Relaxed crystal structures

SmBS3 (Pna21), relaxed in r2SCAN:
{"group": "Pna2_1", "cell": {"a": 7.385, "b": 6.087, "c": 8.858}, "sites": [["Sm", "4a", 0.1175, 0.0617, 0], ["B", "4a", 0.1435, 0.5993, 0.1699], ["S", "4a", 0.0039, 0.3867, 0.5085], ["S", "4a", 0.1743, 0.8311, 0.2974], ["S", "4a", 0.2067, 0.8651, 0.6992]]}
